Relaxed crystal structures

PdIn2SiSe6 (P-3m1), relaxed in r2SCAN+rVV10:
{"group": "P-3m1", "cell": {"a": 3.815, "c": 19.476}, "sites": [["Pd", "1a", 0, 0, 0], ["In", "2d", "1/3", "2/3", 0.2008], ["Si", "1b", 0, 0, 0.5], ["Se", "2d", "1/3", "2/3", 0.0677], ["Se", "2d", "1/3", "2/3", 0.4308], ["Se", "2d", "1/3", "2/3", 0.7291]]}

PdIn2SiSe6 (P-1), relaxed in r2SCAN+rVV10:
{"group": "P-1", "cell": {"a": 10.396, "b": 7.6, "c": 7.011, "alpha": 91.55, "beta": 96.99, "gamma": 67}, "sites": [["Si", "2i", 0.1794, 1.0516, 0.8049], ["In", "2i", 0.1311, 0.5921, 0.9268], ["Pd", "2i", 0.6832, 0.7645, 0.6705], ["In", "2i", 0.6193, 0.3049, 0.6531], ["Se", "2i", 0.3329, 0.9851, 0.0845], ["Se", "2i", 0.3763, 0.4199, 0.1005], ["Se", "2i", 0.3383, 0.9998, 0.5827], ["Se", "2i", 0.336, 0.4546, 0.5812], ["Se", "2i", 0.9721, 0.0951, 0.2661], ["Se", "2i", 0.9837, 0.6365, 0.2406]]}

PdIn2SiSe6 (P-1), relaxed in r2SCAN+rVV10:
{"group": "P-1", "cell": {"a": 8.066, "b": 7.088, "c": 37.655, "alpha": 90.9, "beta": 90.87, "gamma": 89.98}, "sites": [["Pd", "2i", 0.7467, 0.3879, 0.151], ["Pd", "2i", 0.7468, 0.8877, 0.151], ["Pd", "2i", 0.9764, 0.3815, 0.0798], ["Pd", "2i", 0.9764, 0.8812, 0.0797], ["Si", "2i", 0.1194, 0.1386, 0.1672], ["Si", "2i", 0.1222, 0.6386, 0.1669], ["Si", "2i", 0.602, 0.1304, 0.0645], ["Si", "2i", 0.6023, 0.6304, 0.0644], ["Se", "2i", 0.8596, 0.1411, 0.1895], ["Se", "2i", 0.8638, 0.6409, 0.1894], ["Se", "2i", 0.8602, 0.1283, 0.0412], ["Se", "2i", 0.8606, 0.6281, 0.0411], ["Se", "2i", 0.143, 0.1334, 0.1065], ["Se", "2i", 0.145, 0.6335, 0.1062], ["Se", "2i", 0.5787, 0.1356, 0.125], ["Se", "2i", 0.5793, 0.6357, 0.1248], ["Se", "2i", 0.2712, 0.3893, 0.1896], ["Se", "2i", 0.2709, 0.8914, 0.1898], ["Se", "2i", 0.4489, 0.3786, 0.0431], ["Se", "2i", 0.4489, 0.8787, 0.0431], ["Se", "2i", -0.0124, 0.139, 0.2817], ["Se", "2i", 0.4861, 0.139, 0.2804], ["Se", "2i", 0.2335, 0.6392, 0.2812], ["Se", "2i", 0.732, 0.6385, 0.2816], ["In", "2i", -0.0138, 0.4735, 0.3137], ["In", "2i", 0.4847, 0.4713, 0.3137], ["In", "2i", 0.2401, -0.0276, 0.3136], ["In", "2i", 0.7376, -0.0263, 0.3135], ["Se", "2i", -0.0087, 0.4878, 0.3803], ["Se", "2i", 0.4909, 0.4865, 0.3803], ["Se", "2i", 0.2429, -0.0124, 0.3803], ["Se", "2i", 0.7414, -0.0123, 0.3802], ["In", "2i", -0.0055, 0.8263, 0.4245], ["In", "2i", 0.4943, 0.827, 0.4247], ["In", "2i", 0.2453, 0.3266, 0.4247], ["In", "2i", 0.7447, 0.3264, 0.4246], ["Se", "2i", -0.0025, 0.1608, 0.4589], ["Se", "2i", 0.4977, 0.1613, 0.4592], ["Se", "2i", 0.2467, 0.6614, 0.459], ["Se", "2i", 0.7468, 0.6613, 0.4589]]}

PdIn2SiSe6 (I41/amd), relaxed in r2SCAN+rVV10:
{"group": "I4_1/amd", "origin": 2, "cell": {"a": 7.746, "c": 32.277}, "sites": [["Pd", "8c", 0, 0, 0], ["In", "16h", 0, -0.0235, 0.3299], ["Si", "8e", 0, 0.25, 0.2087], ["Se", "16h", 0, -0.0131, 0.2439], ["Se", "16h", 0, -0.0032, 0.0774], ["Se", "16h", 0, 0.0038, 0.4168]]}

PdIn2SiSe6 (P-1), relaxed in r2SCAN+rVV10:
{"group": "P-1", "cell": {"a": 7.806, "b": 7.341, "c": 17.886, "alpha": 93.01, "beta": 86.24, "gamma": 90.21}, "sites": [["Pd", "2i", 0.2531, 0.2461, 0.0017], ["Pd", "2i", 0.254, 0.7453, -0.0022], ["Se", "2i", 0.243, 0.0011, 0.091], ["Se", "2i", 0.2253, 0.5127, 0.091], ["Se", "2i", 0.7269, 1.0102, 0.0912], ["Se", "2i", 0.736, 0.5225, 0.092], ["Si", "2i", 0.9763, 0.0222, 0.1544], ["Si", "2i", 0.4698, 0.5187, 0.1566], ["Se", "2i", 0.9931, 0.2956, 0.2173], ["Se", "2i", 0.5026, 0.2658, 0.2207], ["Se", "2i", -0.0606, 0.7798, 0.2302], ["Se", "2i", 0.4421, 0.7879, 0.2296], ["In", "2i", 0.8955, 0.2418, 0.3523], ["In", "2i", 0.3916, 0.2771, 0.3583], ["In", "2i", 0.1624, 0.758, 0.3363], ["In", "2i", 0.6541, 0.7482, 0.3385], ["Se", "2i", 0.8919, 0.5824, 0.4095], ["Se", "2i", 0.3839, 0.6011, 0.4227], ["Se", "2i", 0.1433, 0.078, 0.4157], ["Se", "2i", 0.6337, 0.0749, 0.4123]]}

PdIn2SiSe6 (P31), relaxed in r2SCAN+rVV10:
{"group": "P3_1", "cell": {"a": 7.112, "c": 18.075}, "sites": [["Pd", "3a", 0.2766, 0.0028, 0.164], ["Si", "3a", 0.0577, 0.3375, 0.1318], ["In", "3a", 0.3279, 0.3576, 0.3265], ["In", "3a", 0.6817, 0.0656, 0.2934], ["Se", "3a", 0.3899, 1.0105, 0.0339], ["Se", "3a", 1.0189, 0.2967, 0.0044], ["Se", "3a", 0.6957, 0.7194, 0.9675], ["Se", "3a", 0.3907, 0.3965, 0.1696], ["Se", "3a", 0.7785, 0.0095, 0.1616], ["Se", "3a", 0.9893, 0.6123, 0.1558]]}

PdIn2SiSe6 (P31), relaxed in r2SCAN+rVV10:
{"group": "P3_1", "cell": {"a": 7.214, "c": 17.764}, "sites": [["Pd", "3a", 0.3127, 0.0221, 0.168], ["In", "3a", 0.0902, 0.3533, 0.1559], ["In", "3a", 0.3497, 0.3415, 0.3389], ["Si", "3a", 0.6846, 0.0169, 0.3003], ["Se", "3a", 0.3684, 0.0496, 0.0279], ["Se", "3a", 0.0187, 0.2737, 1.0121], ["Se", "3a", 0.6236, 0.6653, 0.9745], ["Se", "3a", 0.4543, 0.406, 0.1925], ["Se", "3a", 0.7321, 1.0068, 0.1765], ["Se", "3a", 1.0057, 0.6624, 0.1552]]}

PdIn2SiSe6 (P-1), relaxed in r2SCAN+rVV10:
{"group": "P-1", "cell": {"a": 7.935, "b": 7.085, "c": 37.008, "alpha": 88.81, "beta": 91.69, "gamma": 89.92}, "sites": [["Pd", "2i", 0.7557, 0.1088, 0.1546], ["Pd", "2i", 0.756, 0.608, 0.1547], ["Pd", "2i", 0.9804, 0.1152, 0.0821], ["Pd", "2i", 0.9803, 0.6151, 0.0821], ["Si", "2i", 0.1318, 0.3553, 0.1719], ["Si", "2i", 0.1303, 0.8552, 0.1719], ["Si", "2i", 0.6049, 0.3678, 0.0656], ["Si", "2i", 0.6051, 0.8678, 0.0656], ["Se", "2i", 0.8711, 0.3537, 0.1949], ["Se", "2i", 0.8677, 0.8542, 0.1945], ["Se", "2i", 0.8657, 0.3696, 0.0419], ["Se", "2i", 0.8659, 0.8698, 0.0419], ["Se", "2i", 0.1494, 0.362, 0.11], ["Se", "2i", 0.1487, 0.8617, 0.1101], ["Se", "2i", 0.5867, 0.3618, 0.1271], ["Se", "2i", 0.5873, 0.8615, 0.1272], ["Se", "2i", 0.2873, 0.1016, 0.1943], ["Se", "2i", 0.2865, 0.6033, 0.1946], ["Se", "2i", 0.4469, 0.1202, 0.044], ["Se", "2i", 0.4471, 0.6205, 0.044], ["Se", "2i", -0.0166, 0.8282, 0.2877], ["Se", "2i", 0.487, 0.8289, 0.2836], ["Se", "2i", 0.2071, 0.3281, 0.2847], ["Se", "2i", 0.7104, 0.3281, 0.2867], ["In", "2i", -0.0272, 0.1512, 0.322], ["In", "2i", 0.4667, 0.1467, 0.3188], ["In", "2i", 0.2391, 0.6485, 0.3184], ["In", "2i", 0.7293, 0.6488, 0.3218], ["Se", "2i", -0.0423, 0.549, 0.3736], ["Se", "2i", 0.4597, 0.5665, 0.3721], ["Se", "2i", 0.2587, 0.0645, 0.3724], ["Se", "2i", 0.7573, 0.0513, 0.3733], ["In", "2i", -0.0414, 0.8338, 0.4235], ["In", "2i", 0.4632, 0.8375, 0.4238], ["In", "2i", 0.2661, 0.3363, 0.4238], ["In", "2i", 0.7705, 0.3352, 0.4236], ["Se", "2i", 0.019, 0.1567, 0.4583], ["Se", "2i", 0.5183, 0.1609, 0.4578], ["Se", "2i", 0.2213, 0.6598, 0.4577], ["Se", "2i", 0.7197, 0.658, 0.4586]]}

PdIn2SiSe6 (P1), relaxed in r2SCAN+rVV10:
{"group": "P1", "cell": {"a": 7.785, "b": 7.256, "c": 35.713, "alpha": 89.67, "beta": 91.78, "gamma": 90.16}, "sites": [["Se", "1a", 0.01, 0.243, 0], ["Se", "1a", 1.0023, 0.7583, 0.001], ["Se", "1a", 0.5094, 0.2584, 0.0001], ["Se", "1a", 0.5027, 0.7434, 0.001], ["Si", "1a", 0.0146, 0.0014, 0.0415], ["Si", "1a", 0.5095, 0.4981, 0.0414], ["Si", "1a", 0.9978, 0, 0.9595], ["Si", "1a", 0.5025, 0.5037, 0.9596], ["Se", "1a", 0.2795, -0.003, 0.0721], ["Se", "1a", 0.2537, 0.4931, 0.0721], ["Se", "1a", 0.7599, 0.0048, 0.0724], ["Se", "1a", 0.7725, 0.5012, 0.0724], ["Se", "1a", 0.7329, 0.0041, 0.9289], ["Se", "1a", 0.7583, 0.5083, 0.929], ["Se", "1a", 0.2526, -0.0031, 0.9286], ["Se", "1a", 0.2395, 0.5008, 0.9286], ["Pd", "1a", 0.2734, 0.2436, 0.1186], ["Pd", "1a", 0.2735, 0.7437, 0.1178], ["Pd", "1a", 0.7704, 0.2522, 0.1189], ["Pd", "1a", 0.77, 0.7518, 0.1181], ["Pd", "1a", 0.7394, 0.7577, 0.8824], ["Pd", "1a", 0.7392, 0.2575, 0.8832], ["Pd", "1a", 0.2423, 0.7497, 0.882], ["Pd", "1a", 0.2428, 0.2502, 0.8829], ["Se", "1a", 0.292, 0.9887, 0.1642], ["Se", "1a", 0.2639, 0.4945, 0.1643], ["Se", "1a", 0.7734, -0.0018, 0.1645], ["Se", "1a", 0.7788, 0.5045, 0.1648], ["Se", "1a", 0.7216, 0.0127, 0.8368], ["Se", "1a", 0.7489, 0.5063, 0.8367], ["Se", "1a", 0.2402, 0.004, 0.8365], ["Se", "1a", 0.234, 0.4972, 0.8362], ["Si", "1a", 0.0378, -0.0013, 0.196], ["Si", "1a", 0.5251, 0.4932, 0.1969], ["Si", "1a", 0.9758, 0.0024, 0.805], ["Si", "1a", 0.4878, 0.5088, 0.8041], ["Se", "1a", 0.0748, 0.2614, 0.229], ["Se", "1a", 0.5866, 0.2364, 0.2308], ["Se", "1a", 1.0022, 0.7442, 0.2334], ["Se", "1a", 0.5065, 0.754, 0.2333], ["Se", "1a", 0.9406, 0.739, 0.7723], ["Se", "1a", 0.4292, 0.767, 0.7705], ["Se", "1a", 0.0066, 0.2574, 0.7675], ["Se", "1a", 0.5038, 0.2477, 0.7677], ["In", "1a", 0.9735, 0.186, 0.2943], ["In", "1a", 0.4699, 0.2171, 0.2968], ["In", "1a", 0.2398, 0.7054, 0.2867], ["In", "1a", 0.7291, 0.6916, 0.2891], ["In", "1a", 0.0341, 0.8142, 0.7065], ["In", "1a", 0.5374, 0.7824, 0.7037], ["In", "1a", 0.7656, 0.2956, 0.7141], ["In", "1a", 0.2751, 0.3075, 0.7124], ["Se", "1a", 0.9823, 0.5194, 0.3238], ["Se", "1a", 0.4741, 0.5337, 0.33], ["Se", "1a", 0.2369, 0.0133, 0.3271], ["Se", "1a", 0.7277, 0.012, 0.3257], ["Se", "1a", 0.0214, 0.4806, 0.6772], ["Se", "1a", 0.5274, 0.4656, 0.6709], ["Se", "1a", 0.7716, 0.9873, 0.6739], ["Se", "1a", 0.2807, 0.9887, 0.6753], ["Se", "1a", -0.0031, 0.8314, 0.4108], ["Se", "1a", 0.4969, 0.8328, 0.412], ["Se", "1a", 0.2337, 0.3311, 0.4113], ["Se", "1a", 0.7339, 0.3311, 0.4109], ["In", "1a", 0.9933, 0.1475, 0.4468], ["In", "1a", 0.4939, 0.1502, 0.4474], ["In", "1a", 0.2454, 0.6483, 0.4468], ["In", "1a", 0.7476, 0.6481, 0.4464], ["Se", "1a", 0.9815, 0.578, 0.5015], ["Se", "1a", 0.4808, 0.5739, 0.5017], ["Se", "1a", 0.2698, 0.0752, 0.5016], ["Se", "1a", 0.7714, 0.0778, 0.5016], ["In", "1a", 0.9868, 0.8572, 0.5538], ["In", "1a", 0.4854, 0.8542, 0.5535], ["In", "1a", 0.2841, 0.3559, 0.5537], ["In", "1a", 0.7844, 0.3564, 0.5538], ["Se", "1a", 0.0341, 0.1796, 0.5898], ["Se", "1a", 0.534, 0.1767, 0.5892], ["Se", "1a", 0.245, 0.6785, 0.5899], ["Se", "1a", 0.7462, 0.6791, 0.5896]]}

PdSiSe3 (Cmmm), relaxed in r2SCAN+rVV10:
{"group": "Cmmm", "cell": {"a": 7.591, "b": 7.375, "c": 8.384}, "sites": [["Pd", "4f", 0.25, 0.25, 0.5], ["Si", "4k", 0, 0, 0.1738], ["Se", "4i", 0, 0.2388, 0], ["Se", "8o", 0.265, 0, 0.3062]]}

PdIn2SiSe6 (P31), relaxed in r2SCAN:
{"group": "P3_1", "cell": {"a": 7.215, "c": 18.216}, "sites": [["Pd", "3a", 0.276, 0.0062, 0.164], ["Si", "3a", 0.0608, 0.343, 0.1318], ["In", "3a", 0.3264, 0.3555, 0.3277], ["In", "3a", 0.6819, 0.0643, 0.2931], ["Se", "3a", 0.3825, 0.013, 0.0342], ["Se", "3a", 0.0262, 0.3049, 0.0049], ["Se", "3a", 0.6955, 0.7135, 0.9664], ["Se", "3a", 0.3851, 0.3935, 0.1709], ["Se", "3a", 0.78, 0.0221, 0.161], ["Se", "3a", 0.9974, 0.6181, 0.1548]]}

PdIn2SiSe6 (P-1), relaxed in r2SCAN+rVV10:
{"group": "P-1", "cell": {"a": 7.326, "b": 7.026, "c": 12.058, "alpha": 125.35, "beta": 97.35, "gamma": 85.62}, "sites": [["Pd", "2i", 0.8616, 0.7525, 0.8622], ["Si", "2i", 0.1479, 0.161, 0.7377], ["In", "2i", 0.3166, 0.7183, 0.7735], ["In", "2i", 0.614, 0.1922, 0.8019], ["Se", "2i", 0.8703, 0.3198, 0.7159], ["Se", "2i", 0.3444, 0.2434, 0.6345], ["Se", "2i", 0.0777, 0.7819, 0.6183], ["Se", "2i", 0.6251, 0.7333, 0.6921], ["Se", "2i", 0.8319, 0.1785, 0.007], ["Se", "2i", 0.3189, 0.2708, 0.9397]]}

PdIn2SiSe6 (P2/c), relaxed in r2SCAN+rVV10:
{"group": "P2/c", "cell": {"a": 7.495, "b": 5.657, "c": 13.939, "beta": 119.06}, "sites": [["Pd", "2a", 0, 0, 0], ["In", "2d", 0.5, 0, 0], ["In", "2e", 0, 0.0285, 0.25], ["Si", "2f", 0.5, 0.9809, 0.25], ["Se", "4g", 0.1671, 0.2714, 0.4295], ["Se", "4g", 0.3036, 0.265, 0.7919], ["Se", "4g", 0.3162, 0.2315, 0.1048]]}
